Relaxed structures from a DFT study of these cases:
- the reaction Ga(CH3COO)2* + CH3COOH(g) → Ga(CH3COO)3* + H* (on O) at a top Ga atom (originally bonded to 3 O) on bare β-Ga2O3(010)
- the reaction Ga(CH3COO)3* + 3 H* (on O) → Ga vacancy holding 3 H + Ga(CH3COO)3(g) at a top Ga atom (originally bonded to 3 O) on bare β-Ga2O3(010)
- the reaction Ga* + 3 CH3COOH(g) → Ga vacancy holding 3 H + Ga(CH3COO)3(g) at a top Ga atom (originally bonded to 3 O) on bare β-Ga2O3(010)
- the etch reaction 1/2 Ga2O3(s) + 3 CH3COOH(g) → Ga(CH3COO)3(g) + 1.5 H2O(g) of bulk Ga2O3 (C2/m)
- a top Ga atom (originally bonded to 3 O) carrying 2 CH3COO (the surface has 2 H on its O atoms) on bare β-Ga2O3(010)
- a top Ga atom (originally bonded to 3 O) carrying 3 CH3COO (the surface has 3 H on its O atoms) on bare β-Ga2O3(010)

They can include metastable forms and reference structures, such as a clean host or a free molecule. Learned potentials proposed many of the starting structures, and made any amorphous part.

A slab (C6Ga48H12O78), relaxed in r2SCAN+rVV10 with the first 40 atoms held:
144
Lattice="11.595 0 0 -2.9132 11.8541 0 0 0 27.5" pbc="T T F"
O 1.456 0.069 6.014
O 7.253 0.069 6.014
O 1.499 3.641 6.036
O 7.296 3.641 6.036
O 4.134 3.983 6
O 9.931 3.983 6
O -1.263 7.878 6
O 4.535 7.878 6
O 1.372 8.219 6.035
O 7.17 8.219 6.035
O 1.416 11.791 6.014
O 7.213 11.791 6.014
Ga 1.415 1.8 6.404
Ga 7.213 1.8 6.404
Ga -0.049 4.481 6.366
Ga 5.748 4.481 6.366
Ga 2.92 7.38 6.366
Ga 8.718 7.38 6.366
Ga 1.456 10.06 6.404
Ga 7.253 10.06 6.404
Ga 4.34 0.983 7.488
Ga 10.137 0.983 7.488
Ga 3.006 4.064 7.471
Ga 8.803 4.064 7.471
Ga -0.135 7.796 7.471
Ga 5.663 7.796 7.471
Ga -1.469 10.877 7.488
Ga 4.329 10.877 7.488
O 0.099 5.854 7.574
O 5.896 5.854 7.574
O 2.772 6.006 7.574
O 8.57 6.006 7.574
O 0.068 2.008 7.723
O 5.866 2.008 7.723
O 2.818 2.07 7.684
O 8.616 2.07 7.684
O 0.053 9.79 7.684
O 5.85 9.79 7.684
O 2.803 9.852 7.722
O 8.6 9.852 7.722
O 4.181 4.059 9.032
O 9.99 4.069 9.042
O 4.286 0.024 9.118
O 10.111 0.024 9.118
O 1.547 3.869 9.104
O 7.369 3.862 9.092
O -1.319 7.809 9.05
O 4.502 7.784 9.074
O 1.311 8.015 9.128
O 7.103 7.989 9.141
O -1.416 11.838 9.099
Ga 1.327 1.889 9.215
Ga 7.153 1.858 9.248
Ga 0.002 4.923 9.186
Ga 5.811 4.89 9.159
Ga 2.87 6.977 9.174
Ga 8.653 6.957 9.184
Ga 1.573 9.984 9.231
O 4.372 11.801 9.161
Ga 7.31 9.969 9.255
Ga 2.965 4.047 10.487
Ga 8.791 4.013 10.514
Ga -0.139 7.846 10.527
O 8.586 2.04 10.644
Ga 5.678 7.803 10.594
Ga -1.491 10.846 10.618
Ga 4.343 1.025 10.66
Ga 10.128 1.019 10.668
O 0.165 1.857 10.721
O 5.955 1.874 10.724
O 2.762 2.041 10.66
O 2.765 5.941 10.652
O 5.863 5.881 10.669
O 8.65 5.943 10.688
O 0.029 5.956 10.683
O 0.093 9.814 10.7
O 5.889 9.802 10.684
O 2.741 9.997 10.745
O 8.505 9.972 10.757
Ga 4.363 10.884 10.792
O 7.384 3.854 12.022
O 4.184 4.001 11.962
O 10.078 3.98 12.008
O 1.507 3.896 12.053
O 4.418 7.737 12.087
O -1.41 7.936 12.081
O 1.351 7.978 12.118
Ga 1.388 1.882 12.201
Ga 5.796 4.787 12.176
O 7.1 7.937 12.169
Ga 1.52 9.998 12.21
O 4.246 0.064 12.269
O 10.089 0.087 12.278
Ga 0.001 4.964 12.265
Ga 2.847 6.84 12.276
Ga 8.644 6.92 12.274
Ga 7.264 9.972 12.336
O -1.379 11.769 12.262
Ga 7.056 1.889 12.372
O 4.364 11.829 12.433
Ga 2.926 4.095 13.334
Ga 8.785 4.089 13.324
Ga -0.061 7.705 13.366
Ga -1.513 10.348 13.426
Ga 5.619 7.781 13.502
O 5.774 9.635 13.51
O 0.05 2.134 13.616
O 5.74 2.378 13.565
O 2.783 9.81 13.636
Ga 4.328 1.306 13.665
O 2.73 2.277 13.687
O 5.977 5.873 13.668
Ga 10.022 1.155 13.776
O 8.621 2.332 13.776
O 2.899 5.822 13.787
O 8.533 5.822 13.764
O -0.048 5.975 13.777
O 0.063 9.534 13.804
O 8.471 9.836 13.799
H 6.954 5.82 13.917
Ga 4.423 10.747 14.059
H 0.549 2.056 14.439
H 2.308 9.596 14.446
O 5.984 11.743 14.978
O 6.329 0.134 15.251
O 4.129 0.403 15.333
O 5.178 7.622 15.372
O 10.889 0.466 15.523
C 6.992 11.566 15.744
O 4.179 9.585 15.842
C 5.249 0.099 15.875
C 4.54 8.42 16.126
H 7.137 9.573 16.283
C 7.009 10.529 16.8
H 3.402 7.117 17.338
H 6.06 10.507 17.331
C 2.287 11.576 17.324
H 1.75 10.629 17.416
C 4.185 7.865 17.478
H 7.845 10.689 17.474
H 3.289 11.461 17.724
H 4.634 0.47 17.878
H 5.045 7.35 17.904
H 3.828 8.646 18.145

A slab (C6Ga48H12O78), relaxed in r2SCAN+rVV10 with the first 40 atoms held:
144
Lattice="11.595 0 0 -2.9132 11.8541 0 0 0 27.5" pbc="T T F"
O 1.456 0.069 6.014
O 7.253 0.069 6.014
O 1.499 3.641 6.036
O 7.296 3.641 6.036
O 4.134 3.983 6
O 9.931 3.983 6
O -1.263 7.878 6
O 4.535 7.878 6
O 1.372 8.219 6.035
O 7.17 8.219 6.035
O 1.416 11.791 6.014
O 7.213 11.791 6.014
Ga 1.415 1.8 6.404
Ga 7.213 1.8 6.404
Ga -0.049 4.481 6.366
Ga 5.748 4.481 6.366
Ga 2.92 7.38 6.366
Ga 8.718 7.38 6.366
Ga 1.456 10.06 6.404
Ga 7.253 10.06 6.404
Ga 4.34 0.983 7.488
Ga 10.137 0.983 7.488
Ga 3.006 4.064 7.471
Ga 8.803 4.064 7.471
Ga -0.135 7.796 7.471
Ga 5.663 7.796 7.471
Ga -1.469 10.877 7.488
Ga 4.329 10.877 7.488
O 0.099 5.854 7.574
O 5.896 5.854 7.574
O 2.772 6.006 7.574
O 8.57 6.006 7.574
O 0.068 2.008 7.723
O 5.866 2.008 7.723
O 2.818 2.07 7.684
O 8.616 2.07 7.684
O 0.053 9.79 7.684
O 5.85 9.79 7.684
O 2.803 9.852 7.722
O 8.6 9.852 7.722
O 4.184 4.067 9.036
O 9.989 4.073 9.046
O 4.298 0.014 9.11
O 10.098 0.021 9.1
O 1.547 3.876 9.114
O 7.366 3.869 9.092
O -1.317 7.802 9.051
O 4.486 7.776 9.076
O 1.316 7.998 9.143
O 7.097 7.988 9.129
O -1.416 11.841 9.099
Ga 7.136 1.862 9.222
Ga 0.007 4.925 9.193
Ga 5.808 4.896 9.153
Ga 2.867 6.941 9.193
Ga 8.648 6.967 9.18
Ga 1.581 9.971 9.237
Ga 7.314 9.965 9.249
O 4.37 11.808 9.166
Ga 1.335 1.893 9.253
Ga 2.982 3.995 10.509
Ga 8.782 4.049 10.504
Ga -0.142 7.842 10.529
Ga 4.315 1.038 10.632
Ga 10.123 1.026 10.631
O 2.778 2.062 10.62
O 8.562 2.058 10.646
O 5.852 5.912 10.648
Ga 5.66 7.828 10.593
Ga -1.475 10.854 10.62
O 0.154 1.853 10.747
O 5.934 1.894 10.713
O 0.037 5.949 10.701
O 2.784 5.898 10.682
O 8.64 5.96 10.691
O 0.106 9.805 10.704
O 5.883 9.785 10.652
O 2.753 9.984 10.744
O 8.522 9.965 10.741
Ga 4.371 10.873 10.795
O 4.21 3.95 12.022
O 7.321 3.88 12.016
O 10.046 3.989 12.008
O 1.45 3.838 12.129
O 4.439 7.723 12.126
O -1.395 7.933 12.085
O 4.268 0.061 12.239
O 10.002 0.052 12.182
Ga 7.158 1.896 12.207
Ga 5.762 4.88 12.163
O 7.116 7.946 12.181
O 1.39 7.977 12.156
Ga 1.552 9.981 12.224
Ga -0.018 4.962 12.292
Ga 2.868 6.818 12.299
Ga 8.656 6.925 12.29
Ga 7.299 9.986 12.32
O -1.354 11.776 12.257
O 7.264 0.007 12.411
Ga 1.142 1.859 12.426
Ga 8.752 4.081 13.315
Ga 2.887 4.062 13.358
Ga -0.046 7.715 13.378
O 5.791 9.697 13.449
Ga -1.492 10.36 13.419
Ga 5.671 7.837 13.527
O 5.76 2.256 13.626
O 2.821 9.952 13.638
Ga 9.965 1.126 13.69
Ga 4.211 1.196 13.667
O 2.733 2.251 13.717
O 8.501 2.303 13.689
O 5.954 5.893 13.693
O -0.053 1.926 13.813
O 2.901 5.791 13.799
O 8.515 5.81 13.766
O -0.066 5.989 13.79
O 0.086 9.549 13.789
O 8.491 9.862 13.788
H 6.931 5.831 13.94
Ga 4.516 10.827 14.084
H 6.287 2.011 14.404
H 2.529 9.441 14.399
O 9.131 0.01 14.981
O 6.425 0.24 15.26
O 4.212 0.351 15.361
O 5.537 7.764 15.437
O 4.244 9.576 15.737
C 5.346 0.059 15.882
H -0.177 0.938 15.938
H 8.601 11.039 16.047
C 4.892 8.588 16.162
C 6.634 11.725 16.257
C 11.022 0.067 16.468
O 5.875 11.415 17.143
H 1.955 10.41 17.277
C 2.423 11.397 17.28
H 11.23 0.134 17.532
C 4.901 8.34 17.639
H 3.44 11.321 17.652
H 4.715 0.191 17.899
H 5.427 7.422 17.883
H 3.873 8.295 18.001
H 5.377 9.199 18.115

A slab (C6Ga48H12O78), relaxed in r2SCAN+rVV10 with the first 40 atoms held:
144
Lattice="11.595 0 0 -2.9132 11.8541 0 0 0 27.5" pbc="T T F"
O 1.456 0.069 6.014
O 7.253 0.069 6.014
O 1.499 3.641 6.036
O 7.296 3.641 6.036
O 4.134 3.983 6
O 9.931 3.983 6
O -1.263 7.878 6
O 4.535 7.878 6
O 1.372 8.219 6.035
O 7.17 8.219 6.035
O 1.416 11.791 6.014
O 7.213 11.791 6.014
Ga 1.415 1.8 6.404
Ga 7.213 1.8 6.404
Ga -0.049 4.481 6.366
Ga 5.748 4.481 6.366
Ga 2.92 7.38 6.366
Ga 8.718 7.38 6.366
Ga 1.456 10.06 6.404
Ga 7.253 10.06 6.404
Ga 4.34 0.983 7.488
Ga 10.137 0.983 7.488
Ga 3.006 4.064 7.471
Ga 8.803 4.064 7.471
Ga -0.135 7.796 7.471
Ga 5.663 7.796 7.471
Ga -1.469 10.877 7.488
Ga 4.329 10.877 7.488
O 0.099 5.854 7.574
O 5.896 5.854 7.574
O 2.772 6.006 7.574
O 8.57 6.006 7.574
O 0.068 2.008 7.723
O 5.866 2.008 7.723
O 2.818 2.07 7.684
O 8.616 2.07 7.684
O 0.053 9.79 7.684
O 5.85 9.79 7.684
O 2.803 9.852 7.722
O 8.6 9.852 7.722
O 4.174 4.072 9.034
O 1.482 0.014 9.063
O 4.278 0.017 9.113
O 10.105 0.044 9.127
O 1.536 3.881 9.136
O 7.383 3.871 9.119
O 9.979 4.083 9.098
O -1.295 7.777 9.075
O 4.507 7.757 9.069
O 1.333 7.987 9.109
O 7.106 7.971 9.116
O 4.371 11.82 9.147
Ga 1.302 1.909 9.23
Ga 7.153 1.875 9.216
Ga 5.815 4.879 9.156
Ga -0.008 4.953 9.211
Ga 2.881 6.946 9.184
Ga 8.666 6.95 9.194
Ga 7.3 9.975 9.212
Ga 1.564 9.975 9.253
Ga 2.986 4.032 10.505
Ga -0.058 7.874 10.532
Ga -1.479 10.802 10.52
O 5.871 1.93 10.637
Ga 8.796 4.033 10.606
Ga 5.69 7.776 10.57
O 0.084 9.788 10.607
O 5.871 9.786 10.617
Ga 4.305 0.966 10.679
Ga 10.117 1.053 10.69
O 2.76 2.037 10.676
O 8.546 2.055 10.678
O 2.756 5.922 10.675
O 5.916 5.864 10.667
O -0.017 5.968 10.741
O 8.702 5.983 10.741
O 8.524 9.902 10.684
O 2.748 9.993 10.74
O 0.163 1.868 10.752
Ga 4.358 10.885 10.766
O 4.219 4.005 11.985
O 1.466 3.839 12.129
O 7.41 3.838 12.128
O 4.455 7.722 12.05
O 1.359 7.978 12.086
O 7.108 7.991 12.14
O 10.065 0.011 12.184
Ga 1.432 1.802 12.218
Ga 6.943 1.873 12.185
O 10.024 3.957 12.173
Ga 5.82 4.834 12.21
Ga 7.197 9.946 12.154
O -1.317 11.677 12.155
O 4.323 0.053 12.31
Ga -0.02 4.936 12.306
Ga 2.87 6.863 12.293
Ga 8.674 7.028 12.282
O -1.437 8.184 12.263
O 7.279 0.022 12.359
Ga 1.789 9.982 12.41
Ga -1.407 10.128 13.202
Ga 2.93 4.091 13.342
Ga 0.05 7.719 13.437
Ga 8.762 4.247 13.511
Ga 5.571 7.879 13.522
O 5.863 9.721 13.483
O 5.859 2.318 13.607
Ga 4.392 1.288 13.739
O 0.16 1.676 13.703
O 2.801 2.272 13.681
O 5.972 5.955 13.669
O 2.993 9.633 13.689
O 2.882 5.819 13.78
O -0.085 5.991 13.782
O 8.517 6.018 13.778
O 8.492 10.259 13.784
Ga 10.69 0.143 13.925
H 6.954 5.954 13.918
O 0.153 9.52 13.883
Ga 4.404 10.739 14.042
H 0.62 1.922 14.515
H 7.578 2.741 14.739
O 8.858 0.226 14.763
O 8.508 3.027 14.785
O 6.135 0.017 15.223
O 3.956 0.262 15.276
O 5.196 7.736 15.377
C 2.104 11.535 15.694
C 9.384 0.476 15.916
O 10.644 0.482 15.94
O 4.787 9.877 15.949
C 5.004 8.681 16.217
H 2.034 9.529 16.191
C 1.943 10.477 16.728
H 8.32 1.861 17.023
H 7.651 0.223 17.098
C 8.57 0.799 17.106
H 0.965 10.539 17.195
H 2.749 10.523 17.457
C 5.028 8.246 17.657
H 4.185 7.575 17.83
H 5.935 7.674 17.853
H 9.149 0.636 18.011
H 4.964 9.102 18.324

A slab (C6Ga48H12O78), relaxed in r2SCAN+rVV10 with the first 40 atoms held:
144
Lattice="11.595 0 0 -2.9132 11.8541 0 0 0 27.5" pbc="T T F"
O 1.456 0.069 6.014
O 7.253 0.069 6.014
O 1.499 3.641 6.036
O 7.296 3.641 6.036
O 4.134 3.983 6
O 9.931 3.983 6
O -1.263 7.878 6
O 4.535 7.878 6
O 1.372 8.219 6.035
O 7.17 8.219 6.035
O 1.416 11.791 6.014
O 7.213 11.791 6.014
Ga 1.415 1.8 6.404
Ga 7.213 1.8 6.404
Ga -0.049 4.481 6.366
Ga 5.748 4.481 6.366
Ga 2.92 7.38 6.366
Ga 8.718 7.38 6.366
Ga 1.456 10.06 6.404
Ga 7.253 10.06 6.404
Ga 4.34 0.983 7.488
Ga 10.137 0.983 7.488
Ga 3.006 4.064 7.471
Ga 8.803 4.064 7.471
Ga -0.135 7.796 7.471
Ga 5.663 7.796 7.471
Ga -1.469 10.877 7.488
Ga 4.329 10.877 7.488
O 0.099 5.854 7.574
O 5.896 5.854 7.574
O 2.772 6.006 7.574
O 8.57 6.006 7.574
O 0.068 2.008 7.723
O 5.866 2.008 7.723
O 2.818 2.07 7.684
O 8.616 2.07 7.684
O 0.053 9.79 7.684
O 5.85 9.79 7.684
O 2.803 9.852 7.722
O 8.6 9.852 7.722
O 10.013 4.099 9.035
O -1.347 7.786 9.046
O 4.298 -0.001 9.06
O 10.107 0 9.096
O 1.533 3.883 9.131
O 7.392 3.902 9.072
O 4.152 4.092 9.054
O 4.483 7.767 9.086
O 7.085 7.981 9.13
O 4.366 11.824 9.129
Ga 1.314 1.872 9.24
Ga 7.189 1.882 9.232
Ga 5.807 4.877 9.159
Ga 0.014 4.955 9.199
Ga 2.859 6.943 9.216
Ga 8.62 6.933 9.183
O 1.298 7.991 9.167
Ga 7.333 9.949 9.241
Ga 1.591 9.961 9.241
O -1.412 11.801 9.153
Ga 4.341 1.177 10.457
Ga 8.825 4.012 10.504
Ga 2.945 4.055 10.529
Ga -0.218 7.84 10.533
Ga 10.114 1.009 10.624
O 2.728 2.082 10.62
O 5.915 2.058 10.625
O 8.64 2.101 10.56
Ga 5.642 7.806 10.606
O 5.831 5.889 10.665
O 8.641 5.926 10.7
O 0.066 5.963 10.726
O 0.125 9.755 10.741
O 5.881 9.792 10.701
O 2.811 9.923 10.733
O 8.516 9.937 10.749
Ga -1.463 10.807 10.711
O 0.174 1.792 10.772
O 2.754 5.958 10.754
Ga 4.376 10.944 10.779
O 4.217 0.102 11.895
O 4.227 3.914 11.987
O 10.074 3.962 12.039
O 7.298 3.809 12.101
O -1.36 7.9 12.103
O 7.075 7.916 12.117
O 10.08 0.036 12.207
O 7.317 0.119 12.247
O 1.487 3.79 12.164
Ga 5.766 4.859 12.186
O 4.389 7.773 12.152
Ga 7.204 9.932 12.237
Ga 1.616 10.1 12.163
Ga 1.367 1.78 12.276
Ga 6.87 1.878 12.349
Ga 0.019 4.943 12.306
Ga 8.654 6.949 12.265
Ga 2.824 6.836 12.424
O -1.362 11.662 12.387
O 1.477 8.175 12.528
Ga 8.748 4.099 13.326
Ga 2.981 3.924 13.372
Ga 4.31 0.91 13.546
Ga -0.106 7.724 13.529
Ga 5.579 7.809 13.545
Ga 9.853 1.163 13.609
O 0.009 1.869 13.749
O 2.786 2.063 13.677
O 8.52 5.843 13.745
O 5.993 5.914 13.705
O 8.438 9.755 13.738
O 5.69 2.01 13.766
O 2.972 5.664 13.814
O 0 5.959 13.788
O 5.961 9.613 13.756
Ga -1.526 10.496 13.828
O 8.579 2.385 13.888
H 6.998 5.877 13.891
O 1.647 10.866 14.013
O -0.346 9.267 14.447
H 0.487 1.567 14.534
H 1.019 10.299 14.524
O 9.7 0.076 15.158
Ga 7.215 9.766 15.159
H 7.05 1.006 15.34
O 4.846 7.645 15.376
O -1.63 11.621 15.399
O 6.958 8.037 15.987
C 5.775 11.68 15.956
C 7.654 0.839 16.244
C 5.752 7.672 16.243
O 5.761 10.534 16.436
H 8.109 1.803 16.467
O 8.568 10.268 16.54
C -2.112 11.124 16.48
H 7.022 0.493 17.057
C 5.443 7.251 17.64
H 1.593 0.829 17.698
H 4.433 6.86 17.714
C -1.505 11.612 17.758
H -0.535 11.122 17.87
H 6.172 6.502 17.951
H 5.568 8.116 18.294
H -2.132 11.364 18.609

A slab (C6Ga48H12O78), relaxed in r2SCAN+rVV10 with the first 40 atoms held:
144
Lattice="11.595 0 0 -2.9132 11.8541 0 0 0 27.5" pbc="T T F"
O 1.456 0.069 6.014
O 7.253 0.069 6.014
O 1.499 3.641 6.036
O 7.296 3.641 6.036
O 4.134 3.983 6
O 9.931 3.983 6
O -1.263 7.878 6
O 4.535 7.878 6
O 1.372 8.219 6.035
O 7.17 8.219 6.035
O 1.416 11.791 6.014
O 7.213 11.791 6.014
Ga 1.415 1.8 6.404
Ga 7.213 1.8 6.404
Ga -0.049 4.481 6.366
Ga 5.748 4.481 6.366
Ga 2.92 7.38 6.366
Ga 8.718 7.38 6.366
Ga 1.456 10.06 6.404
Ga 7.253 10.06 6.404
Ga 4.34 0.983 7.488
Ga 10.137 0.983 7.488
Ga 3.006 4.064 7.471
Ga 8.803 4.064 7.471
Ga -0.135 7.796 7.471
Ga 5.663 7.796 7.471
Ga -1.469 10.877 7.488
Ga 4.329 10.877 7.488
O 0.099 5.854 7.574
O 5.896 5.854 7.574
O 2.772 6.006 7.574
O 8.57 6.006 7.574
O 0.068 2.008 7.723
O 5.866 2.008 7.723
O 2.818 2.07 7.684
O 8.616 2.07 7.684
O 0.053 9.79 7.684
O 5.85 9.79 7.684
O 2.803 9.852 7.722
O 8.6 9.852 7.722
O 4.187 4.081 9.045
O 10.004 4.075 9.017
O 4.288 0.012 9.115
O 10.095 0.013 9.111
O 1.568 3.877 9.101
O 7.349 3.873 9.117
O -1.323 7.784 9.058
O 4.502 7.797 9.087
O 1.302 7.986 9.125
O 7.113 7.997 9.142
O -1.423 11.841 9.102
O 4.348 11.811 9.13
Ga 1.335 1.895 9.24
Ga 0.023 4.912 9.174
Ga 5.806 4.918 9.18
Ga 8.65 6.943 9.183
Ga 2.874 6.963 9.187
Ga 1.531 9.96 9.191
Ga 7.318 9.968 9.246
Ga 7.127 1.873 9.279
Ga 2.986 4.034 10.519
Ga 8.826 3.989 10.482
Ga 10.105 1.037 10.637
O 2.768 2.072 10.642
O 8.594 2.086 10.586
Ga -0.157 7.792 10.556
Ga 5.692 7.849 10.609
O 0.051 9.784 10.621
Ga 4.301 1.029 10.651
O 0.133 1.874 10.723
O 0.039 5.918 10.678
O 5.848 5.941 10.688
O 8.61 5.891 10.672
O 2.837 5.95 10.692
O 5.89 9.804 10.692
O 2.705 9.936 10.733
Ga 4.316 10.805 10.676
Ga -1.476 10.894 10.659
O 5.922 1.858 10.769
O 8.529 10.002 10.75
O 4.238 3.975 12.016
O 10.033 3.979 12.024
O 1.496 3.907 12.056
O -1.38 7.863 12.086
O 1.37 7.967 12.149
O 7.18 7.967 12.137
Ga 1.347 9.937 12.069
O 1.58 0.014 12.222
O 7.21 3.794 12.163
Ga 5.755 4.934 12.225
Ga 8.675 6.873 12.247
O 4.443 7.889 12.162
O 1.373 11.842 12.226
O 4.414 11.838 12.243
O 9.938 0.067 12.254
Ga 1.231 1.942 12.329
Ga -0.018 4.972 12.286
Ga 2.878 6.892 12.305
Ga 7.46 9.982 12.319
Ga 6.847 1.867 12.494
H 5.364 11.743 12.486
Ga 8.707 4.017 13.31
Ga 2.917 4.133 13.342
Ga -0.145 7.762 13.523
Ga 5.651 7.898 13.56
O 0.267 9.638 13.601
Ga 4.086 1.109 13.717
Ga 10.074 1.255 13.699
O 2.727 2.359 13.701
O 8.521 5.773 13.737
O 5.994 6.01 13.741
O 0.069 2.015 13.764
O 8.527 2.242 13.75
O 3.004 5.849 13.783
O 0.024 5.976 13.767
O 6.287 9.637 13.801
O 8.747 10.189 13.832
Ga -1.145 10.809 13.751
O 5.675 1.865 13.897
H 6.988 5.912 13.94
O 2.791 0.112 14.879
H 2.258 0.896 15.094
O -1.312 8.176 15.08
Ga 7.516 9.71 15.227
O 9.954 0.2 15.312
O 4.764 7.994 15.278
C 9.377 7.54 15.684
H -1.163 5.717 15.798
O 8.188 7.994 15.794
H 0.124 2.06 16.107
C 10.841 0.164 16.241
C 4.977 8.757 16.269
C 9.705 6.27 16.393
O 6.012 9.45 16.48
H 8.807 5.691 16.591
O 8.384 10.892 16.568
C -0.289 1.415 16.891
H 3.231 9.685 16.988
H 10.447 1.934 17.318
H -1.422 6.541 17.345
H 3.275 7.943 17.274
C 3.874 8.85 17.28
H 0.449 1.206 17.659
H 4.275 9.062 18.268

A slab (C6Ga48H12O78), relaxed in r2SCAN+rVV10 with the first 40 atoms held:
144
Lattice="11.595 0 0 -2.9132 11.8541 0 0 0 27.5" pbc="T T F"
O 1.456 0.069 6.014
O 7.253 0.069 6.014
O 1.499 3.641 6.036
O 7.296 3.641 6.036
O 4.134 3.983 6
O 9.931 3.983 6
O -1.263 7.878 6
O 4.535 7.878 6
O 1.372 8.219 6.035
O 7.17 8.219 6.035
O 1.416 11.791 6.014
O 7.213 11.791 6.014
Ga 1.415 1.8 6.404
Ga 7.213 1.8 6.404
Ga -0.049 4.481 6.366
Ga 5.748 4.481 6.366
Ga 2.92 7.38 6.366
Ga 8.718 7.38 6.366
Ga 1.456 10.06 6.404
Ga 7.253 10.06 6.404
Ga 4.34 0.983 7.488
Ga 10.137 0.983 7.488
Ga 3.006 4.064 7.471
Ga 8.803 4.064 7.471
Ga -0.135 7.796 7.471
Ga 5.663 7.796 7.471
Ga -1.469 10.877 7.488
Ga 4.329 10.877 7.488
O 0.099 5.854 7.574
O 5.896 5.854 7.574
O 2.772 6.006 7.574
O 8.57 6.006 7.574
O 0.068 2.008 7.723
O 5.866 2.008 7.723
O 2.818 2.07 7.684
O 8.616 2.07 7.684
O 0.053 9.79 7.684
O 5.85 9.79 7.684
O 2.803 9.852 7.722
O 8.6 9.852 7.722
O 4.183 4.084 9.042
O 9.997 4.073 9.04
O -1.342 7.799 9.022
O 4.297 0.015 9.114
O 10.092 0.021 9.112
O 1.568 3.875 9.115
O 7.37 3.886 9.096
O 4.485 7.788 9.092
O 1.304 7.988 9.134
O 7.085 7.989 9.132
O -1.423 11.816 9.123
O 4.367 11.831 9.113
Ga 1.337 1.878 9.246
Ga 7.142 1.896 9.235
Ga 0.018 4.908 9.186
Ga 5.81 4.91 9.173
Ga 2.866 6.942 9.204
Ga 8.628 6.955 9.177
Ga 1.552 9.966 9.223
Ga 7.322 9.963 9.224
Ga 2.989 4.023 10.523
Ga 8.816 4.04 10.522
Ga -0.184 7.806 10.488
Ga 4.328 1.049 10.64
Ga 10.122 1.045 10.64
O 8.574 2.078 10.641
Ga 5.655 7.824 10.622
O 0.15 1.884 10.727
O 5.935 1.918 10.697
O 2.762 2.053 10.651
O 0.093 5.938 10.685
O 2.836 5.942 10.727
O 5.852 5.92 10.685
O 8.637 5.948 10.679
O 0.093 9.771 10.671
O 5.891 9.8 10.661
O 8.517 9.943 10.722
Ga -1.477 10.834 10.674
Ga 4.34 10.842 10.654
O 2.73 9.967 10.751
O 4.255 3.926 11.986
O 10.085 4.003 12.022
O -1.356 7.859 12.028
O 1.526 3.87 12.124
O 7.354 3.903 12.052
O 4.258 0.03 12.215
O 7.29 0.03 12.206
O 10.059 0.072 12.229
Ga 5.798 4.87 12.204
O 4.478 7.862 12.194
O 7.137 7.948 12.18
O 1.494 8.036 12.246
Ga 1.418 9.986 12.172
Ga 7.314 9.992 12.219
Ga 1.279 1.863 12.331
Ga 7.079 1.957 12.296
Ga 0.022 4.974 12.303
Ga 2.945 6.865 12.35
Ga 8.677 6.893 12.294
O -1.392 11.784 12.254
Ga 2.966 3.996 13.353
Ga 8.773 4.113 13.354
Ga -0.042 7.768 13.351
O 5.929 9.777 13.547
Ga 5.797 7.845 13.598
O 8.668 9.786 13.641
Ga 4.388 1.202 13.669
Ga 10.139 1.271 13.652
O 5.898 2.107 13.692
O 2.852 2.203 13.728
O 8.624 2.308 13.693
O 0.096 9.609 13.69
Ga 4.577 10.919 13.716
O 0.145 1.989 13.779
O 3.093 5.739 13.813
O 8.625 5.838 13.769
O 5.679 5.885 13.755
O 0.099 6.039 13.772
Ga -1.349 10.796 13.828
H 4.704 5.809 14.001
O 2.809 10.218 13.998
H 8.224 9.521 14.461
C 2.117 10.62 15.047
O 1.586 11.74 15.111
H 1.194 0.733 15.162
O 9.816 0.326 15.317
O 7.005 7.991 15.296
O 4.821 8.013 15.401
O -1.341 11.713 15.354
O 4.723 11.666 15.437
H 2.084 8.66 15.879
C 8.75 0.157 15.957
C 5.949 8.071 15.988
C 2.028 9.697 16.205
H 1.132 9.911 16.781
H 2.909 9.882 16.827
C 8.76 0.386 17.432
C 6.031 8.217 17.473
H 8.455 1.422 17.599
H 6.759 8.986 17.729
H 9.765 0.259 17.825
H 6.397 7.278 17.89
H 5.058 8.444 17.902
H 5.13 11.595 17.935
